Relaxed structures from a DFT study of these cases, among others:
- the reaction Ga* + 3 F* + H2(g) → Ga vacancy + GaHF2(g) + HF(g) at a top Ga atom (originally bonded to 3 F and 2 O) on fluorinated β-Ga2O3(010), with 11.6 F per nm²
- the reaction Ga* + 3 F* → Ga vacancy + GaF3(g) at a top Ga atom (originally bonded to 3 F and 2 O) on fluorinated β-Ga2O3(010), with 11.6 F per nm²
- the reaction Ga* + F* + H2(g) → GaH* + HF(g) at a top Ga atom (originally bonded to 3 F and 2 O) on fluorinated β-Ga2O3(010), with 11.6 F per nm²
- the reaction GaH* + 2 F* → Ga vacancy + GaHF2(g) at a top Ga atom (originally bonded to 3 F and 2 O) on fluorinated β-Ga2O3(010), with 11.6 F per nm²
- the vacancy left by removing a top Ga atom (originally bonded to 3 F and 2 O) and 3 F on fluorinated β-Ga2O3(010), with 11.6 F per nm²
- a top Ga atom (originally bonded to 3 F and 2 O) carrying 1 H (the surface has 1 F fewer) on fluorinated β-Ga2O3(010), with 11.6 F per nm²
- the reaction Ga* + 3 F* + SiH4(g) → Ga vacancy + GaHF2(g) + SiH3F(g) at a top Ga atom (originally bonded to 3 F and 2 O) on fluorinated β-Ga2O3(010), with 11.6 F per nm²
- the reaction Ga* + F* + SiH4(g) → GaH* + SiH3F(g) at a top Ga atom (originally bonded to 3 F and 2 O) on fluorinated β-Ga2O3(010), with 11.6 F per nm²

They can include metastable forms and reference structures, such as a clean host or a free molecule. Learned potentials proposed many of the starting structures, and made any amorphous part.

A slab (31 F, 48 Ga, 1 H and 56 O atoms), relaxed in r2SCAN+rVV10 with the first 48 atoms held:
136
Lattice="11.595 0 0 -2.9132 11.8541 0 0 0 30" pbc="T T F"
F 0.421 1.846 6.002
F 6.207 1.847 6.006
F 2.45 10.017 6.001
F 8.243 10.016 6
F 1.438 5.93 6.186
F 7.235 5.929 6.186
F 4.337 5.929 6.371
F 10.134 5.93 6.371
Ga 0.072 5.023 7.224
Ga 5.868 5.022 7.224
Ga 2.802 6.839 7.224
Ga 8.6 6.838 7.224
F 1.545 0.019 7.572
F 7.342 0.02 7.572
Ga 1.18 1.976 7.566
Ga 6.975 1.976 7.567
O 1.456 3.825 7.609
F 4.438 3.794 7.647
O 7.253 3.825 7.608
F 10.237 3.793 7.646
O 1.418 8.035 7.608
O 7.216 8.034 7.609
F -1.565 8.067 7.646
F 4.232 8.066 7.645
Ga 1.692 9.885 7.566
Ga 7.489 9.884 7.566
F 1.327 11.842 7.574
F 7.126 11.844 7.573
O 0.003 5.939 8.832
O 2.871 5.923 8.832
O 5.801 5.938 8.832
O 8.669 5.922 8.832
O 2.711 2.022 8.922
O 8.508 2.022 8.923
Ga 2.882 4.02 8.894
Ga 8.68 4.019 8.893
Ga -0.009 7.841 8.893
Ga 5.79 7.84 8.894
O 0.161 9.838 8.921
O 5.959 9.839 8.92
Ga 4.268 1.071 9.055
Ga 10.066 1.071 9.054
O 0.104 1.823 9.086
O 5.9 1.823 9.087
O 2.77 10.037 9.085
O 8.567 10.038 9.085
Ga -1.396 10.79 9.053
Ga 4.402 10.79 9.053
Ga -0.041 4.855 10.328
Ga 5.756 4.854 10.327
Ga 2.913 7.008 10.327
Ga 8.712 7.005 10.328
O 4.152 3.973 10.378
O 9.95 3.97 10.38
O -1.279 7.892 10.38
O 4.518 7.893 10.379
O 1.532 3.853 10.471
O 7.33 3.853 10.472
O 1.34 8.012 10.472
O 7.138 8.008 10.471
O 4.265 0.062 10.592
O 10.063 0.056 10.581
Ga 1.343 1.862 10.561
Ga 7.135 1.861 10.564
Ga 1.533 10.006 10.561
Ga 7.33 9.998 10.559
O -1.391 11.802 10.579
O 4.411 11.802 10.579
Ga 2.972 4.073 11.897
Ga 8.771 4.07 11.899
O 0.049 5.869 11.878
O 5.856 5.873 11.874
O 2.818 5.993 11.873
O 8.624 5.992 11.878
Ga -0.097 7.787 11.898
Ga 5.696 7.787 11.897
O 2.782 2.077 11.979
O 8.576 2.079 11.987
O 0.094 9.781 11.988
O 5.891 9.78 11.988
Ga 4.353 1.076 12.148
Ga 10.153 1.088 12.111
O 0.174 1.949 12.085
O 5.967 1.944 12.081
O 2.705 9.91 12.083
O 8.499 9.902 12.082
Ga -1.485 10.772 12.107
Ga 4.316 10.78 12.113
O 4.214 4.085 13.37
O 10.013 4.061 13.379
Ga 0.042 4.838 13.403
Ga 5.839 4.848 13.402
Ga 2.838 7.005 13.408
Ga 8.639 7.017 13.404
O -1.336 7.803 13.382
O 4.46 7.788 13.381
O 1.602 3.9 13.519
O 7.4 3.909 13.521
O 1.28 7.957 13.525
O 7.077 7.957 13.527
O 10.118 0.048 13.624
Ga 1.448 1.86 13.559
Ga 7.207 1.867 13.572
Ga 1.444 10 13.559
Ga 7.238 9.996 13.558
O -1.46 11.803 13.622
O 4.358 11.81 13.631
O 4.315 0.043 13.664
F 5.726 2.09 14.818
F -0.035 2.063 14.874
O 2.804 2.092 14.855
O 8.56 2.107 14.896
Ga 3.104 3.941 14.878
Ga 8.882 3.966 14.878
F 0.093 5.94 14.872
F 2.78 5.906 14.874
F 5.9 5.941 14.879
F 8.585 5.92 14.876
Ga -0.203 7.89 14.88
Ga 5.588 7.888 14.881
O 5.904 9.748 14.895
O 0.116 9.752 14.909
F 2.917 9.782 14.872
F 8.71 9.786 14.879
Ga 10.015 1.065 15.194
Ga -1.348 10.794 15.188
Ga 4.462 10.797 15.199
Ga 4.217 1 15.317
F 3.957 4.064 16.392
F 9.773 4.055 16.373
F -1.087 7.798 16.38
F 4.7 7.803 16.378
F 10.161 0.014 16.55
H 4.422 0.277 16.624
F -1.405 11.813 16.576
F 4.156 11.783 16.578

A slab (31 F, 48 Ga, 1 H and 56 O atoms), relaxed in r2SCAN+rVV10 with the first 48 atoms held:
136
Lattice="11.595 0 0 -2.9132 11.8541 0 0 0 30" pbc="T T F"
F 0.421 1.846 6.002
F 6.207 1.847 6.006
F 2.45 10.017 6.001
F 8.243 10.016 6
F 1.438 5.93 6.186
F 7.235 5.929 6.186
F 4.337 5.929 6.371
F 10.134 5.93 6.371
Ga 0.072 5.023 7.224
Ga 5.868 5.022 7.224
Ga 2.802 6.839 7.224
Ga 8.6 6.838 7.224
F 1.545 0.019 7.572
F 7.342 0.02 7.572
Ga 1.18 1.976 7.566
Ga 6.975 1.976 7.567
O 1.456 3.825 7.609
F 4.438 3.794 7.647
O 7.253 3.825 7.608
F 10.237 3.793 7.646
O 1.418 8.035 7.608
O 7.216 8.034 7.609
F -1.565 8.067 7.646
F 4.232 8.066 7.645
Ga 1.692 9.885 7.566
Ga 7.489 9.884 7.566
F 1.327 11.842 7.574
F 7.126 11.844 7.573
O 0.003 5.939 8.832
O 2.871 5.923 8.832
O 5.801 5.938 8.832
O 8.669 5.922 8.832
O 2.711 2.022 8.922
O 8.508 2.022 8.923
Ga 2.882 4.02 8.894
Ga 8.68 4.019 8.893
Ga -0.009 7.841 8.893
Ga 5.79 7.84 8.894
O 0.161 9.838 8.921
O 5.959 9.839 8.92
Ga 4.268 1.071 9.055
Ga 10.066 1.071 9.054
O 0.104 1.823 9.086
O 5.9 1.823 9.087
O 2.77 10.037 9.085
O 8.567 10.038 9.085
Ga -1.396 10.79 9.053
Ga 4.402 10.79 9.053
Ga 5.758 4.846 10.32
Ga -0.038 4.855 10.326
Ga 2.909 7.008 10.328
Ga 8.711 7.012 10.318
O 4.148 3.975 10.378
O 9.958 3.966 10.372
O -1.281 7.898 10.372
O 4.514 7.893 10.38
O 7.332 3.846 10.468
O 1.535 3.856 10.469
O 1.345 8.029 10.484
O 7.132 8.004 10.46
Ga 7.325 9.996 10.546
O 4.269 0.074 10.609
O 10.061 0.051 10.581
Ga 1.34 1.862 10.563
Ga 7.133 1.859 10.565
Ga 1.538 10.02 10.576
O -1.391 11.803 10.581
O 4.411 11.797 10.58
O 8.626 5.976 11.846
Ga 2.971 4.079 11.898
Ga 8.786 4.06 11.892
O 0.078 5.894 11.86
O 5.85 5.856 11.871
O 2.82 6.006 11.883
Ga -0.107 7.803 11.888
Ga 5.696 7.767 11.891
O 2.773 2.082 11.987
O 8.583 2.076 11.981
O 0.084 9.79 11.993
O 5.889 9.763 11.98
Ga 10.15 1.071 12.124
O 5.971 1.938 12.08
O 0.154 1.961 12.069
O 2.689 9.94 12.135
O 8.52 9.873 12.05
Ga -1.488 10.791 12.121
Ga 4.317 10.774 12.106
Ga 4.349 1.088 12.183
O 4.22 4.083 13.364
O 10.031 4.125 13.367
Ga 5.858 4.811 13.387
Ga 0.063 4.886 13.398
Ga 2.832 7.025 13.413
Ga 8.657 6.963 13.387
O -1.319 7.746 13.373
O 4.459 7.801 13.389
O 1.609 3.927 13.507
O 7.438 3.911 13.513
O 7.085 7.891 13.478
Ga 7.28 9.915 13.513
Ga 1.412 1.906 13.559
Ga 7.219 1.894 13.58
O 1.307 8.017 13.591
Ga 1.382 10.03 13.592
O -1.532 11.847 13.622
O 4.367 11.824 13.621
O 7.169 11.823 13.602
O 4.262 0.058 13.711
F -0.124 2.123 14.793
F 5.758 2.11 14.773
O 8.666 2.104 14.839
F 8.781 9.646 14.8
O 2.785 2.129 14.857
Ga 3.126 3.959 14.878
Ga 8.95 3.953 14.88
F 2.805 5.918 14.875
F 5.902 5.896 14.877
F 8.595 5.914 14.888
F 0.12 5.966 14.876
Ga 5.61 7.82 14.87
Ga -0.24 7.933 14.898
O 5.984 9.657 14.875
O -0.01 9.788 14.869
F 2.977 10.01 15.117
Ga 4.623 10.808 15.125
Ga 10.016 0.914 15.211
Ga -1.488 10.91 15.229
Ga 4.101 0.964 15.403
F 8.381 11.781 16.092
F 8.493 0.004 16.276
F 2.349 0.035 16.4
F 3.935 4.081 16.417
F 9.706 4.076 16.444
F -1.032 7.77 16.442
F 4.764 7.778 16.397
H 4.888 0.514 16.617

A slab (31 F, 48 Ga, 1 H and 56 O atoms), relaxed in r2SCAN+rVV10 with the first 48 atoms held:
136
Lattice="11.595 0 0 -2.9132 11.8541 0 0 0 30" pbc="T T F"
F 0.421 1.846 6.002
F 6.207 1.847 6.006
F 2.45 10.017 6.001
F 8.243 10.016 6
F 1.438 5.93 6.186
F 7.235 5.929 6.186
F 4.337 5.929 6.371
F 10.134 5.93 6.371
Ga 0.072 5.023 7.224
Ga 5.868 5.022 7.224
Ga 2.802 6.839 7.224
Ga 8.6 6.838 7.224
F 1.545 0.019 7.572
F 7.342 0.02 7.572
Ga 1.18 1.976 7.566
Ga 6.975 1.976 7.567
O 1.456 3.825 7.609
F 4.438 3.794 7.647
O 7.253 3.825 7.608
F 10.237 3.793 7.646
O 1.418 8.035 7.608
O 7.216 8.034 7.609
F -1.565 8.067 7.646
F 4.232 8.066 7.645
Ga 1.692 9.885 7.566
Ga 7.489 9.884 7.566
F 1.327 11.842 7.574
F 7.126 11.844 7.573
O 0.003 5.939 8.832
O 2.871 5.923 8.832
O 5.801 5.938 8.832
O 8.669 5.922 8.832
O 2.711 2.022 8.922
O 8.508 2.022 8.923
Ga 2.882 4.02 8.894
Ga 8.68 4.019 8.893
Ga -0.009 7.841 8.893
Ga 5.79 7.84 8.894
O 0.161 9.838 8.921
O 5.959 9.839 8.92
Ga 4.268 1.071 9.055
Ga 10.066 1.071 9.054
O 0.104 1.823 9.086
O 5.9 1.823 9.087
O 2.77 10.037 9.085
O 8.567 10.038 9.085
Ga -1.396 10.79 9.053
Ga 4.402 10.79 9.053
Ga 5.761 4.848 10.324
Ga -0.026 4.851 10.317
Ga 2.91 7.01 10.324
Ga 8.715 7.015 10.32
O 4.16 3.962 10.379
O 9.961 3.969 10.362
O -1.282 7.901 10.371
O 4.52 7.883 10.377
Ga 1.363 1.861 10.545
O 7.33 3.827 10.487
O 1.545 3.854 10.457
O 1.346 8.024 10.472
O 7.132 8.001 10.464
O 10.063 0.044 10.571
O 4.272 0.088 10.611
Ga 7.125 1.84 10.557
Ga 1.532 10.023 10.573
Ga 7.325 9.988 10.555
O -1.394 11.805 10.579
O 4.412 11.79 10.606
O 0.048 5.891 11.842
Ga 2.978 4.078 11.9
Ga 8.801 4.081 11.869
O 5.852 5.842 11.879
O 2.826 5.994 11.871
O 8.593 5.976 11.851
Ga -0.1 7.812 11.894
Ga 5.695 7.768 11.896
O 0.163 1.988 12.042
O 2.787 2.085 11.986
O 8.634 2.072 11.955
O 0.088 9.796 11.979
O 5.882 9.772 11.984
Ga 10.203 1.044 12.105
O 8.506 9.888 12.062
O 2.68 9.964 12.1
Ga -1.486 10.776 12.117
Ga 4.355 1.072 12.194
O 6.005 1.902 12.151
Ga 4.314 10.777 12.178
O 4.224 4.017 13.398
O 9.992 4.129 13.364
Ga 5.837 4.82 13.404
Ga 0.027 4.899 13.382
Ga 2.802 7.04 13.389
Ga 8.616 6.981 13.392
O -1.356 7.741 13.357
O 4.449 7.752 13.358
Ga 7.434 1.831 13.473
Ga 1.393 1.928 13.522
O 1.591 3.964 13.462
O 7.055 7.919 13.491
O 1.241 7.968 13.515
Ga 7.24 9.93 13.543
O 1.432 0.015 13.596
O 7.371 3.832 13.585
Ga 1.45 10.018 13.621
O 7.227 11.844 13.602
O 4.381 11.826 13.71
O 4.278 0.086 13.75
F 2.978 9.732 14.746
F -0.151 2.195 14.763
F 8.768 9.696 14.793
O -0.012 9.764 14.833
O 8.684 2.083 14.861
O 2.645 2.175 14.888
Ga 8.923 3.943 14.894
Ga 3.051 3.995 14.875
F 2.767 5.939 14.859
F 5.88 5.921 14.87
F 8.549 5.897 14.867
F 0.078 5.95 14.878
Ga -0.272 7.917 14.873
Ga 5.534 7.866 14.876
O 5.877 9.695 14.852
Ga 10.124 0.913 15.224
Ga -1.418 10.93 15.203
Ga 3.998 1.027 15.394
Ga 4.567 10.872 15.358
F 0.069 0.033 16.05
H 5.233 1.594 16.066
F -0.181 11.829 16.329
F 6.095 11.805 16.303
F 3.905 4.119 16.391
F 9.695 4.095 16.446
F -1.068 7.776 16.417
F 4.733 7.753 16.417
F 3.51 11.416 16.626

A molecule (2 F, 1 Ga and 1 H atoms), relaxed in r2SCAN+rVV10:
4
pbc="F F F"
Ga -0.058 0.017 0.098
H -0.817 0.243 1.387
F 1.296 -1.048 -0.076
F -0.421 0.787 -1.41

A molecule (4 F, 2 Ga and 2 H atoms), relaxed in r2SCAN+rVV10:
8
pbc="F F F"
Ga -0.912 1.107 0.296
H -0.517 2.34 1.072
F -2.433 0.679 -0.414
F -0.334 -0.555 1.048
Ga 0.912 -1.107 -0.296
H 0.52 -2.341 -1.072
F 0.332 0.553 -1.049
F 2.431 -0.676 0.415

A molecule (4 F, 2 Ga and 2 H atoms), relaxed in r2SCAN+rVV10:
8
pbc="F F F"
Ga 0.298 -1.175 -0.832
H 1.402 -1.318 -1.855
F -0.908 -2.312 -0.345
F 0.863 -0.364 0.809
Ga -0.163 1.252 0.753
H 0.676 2.505 0.641
F -1.524 0.923 1.766
F -0.644 0.489 -0.937
